Relaxed structures from a DFT study of the gas-phase silylation AlF3 + SiH2Cl2 → Al(SiHCl2)F2 + HF

They can include metastable forms and fragments. Learned potentials proposed many of the starting structures.

A free molecule (1 Al, 2 Cl, 2 F, 1 H and 1 Si atoms, singlet), relaxed in ωB97X-D3(BJ):
7
pbc="F F F"
Al -0.104 -0.934 1.068
Cl 1.891 1.418 -0.832
Si 0.045 0.524 -0.854
H -0.121 -0.109 -2.18
Cl -1.4 1.969 -0.68
F -0.364 -2.55 0.892
F 0.052 -0.318 2.585

The reactants' complex (1 Al, 2 Cl, 3 F, 2 H and 1 Si atoms, singlet), relaxed in ωB97X-D3(BJ):
9
pbc="F F F"
Al -1.305 -0.376 -1.189
F -0.207 0.88 -1.302
F -1.085 -1.653 -2.205
F -2.828 0.019 -0.704
Cl 2.121 -0.028 2.678
Si 1.138 0.403 0.951
H 2.06 0.24 -0.175
H 0.417 1.666 1.116
Cl -0.311 -1.151 0.828
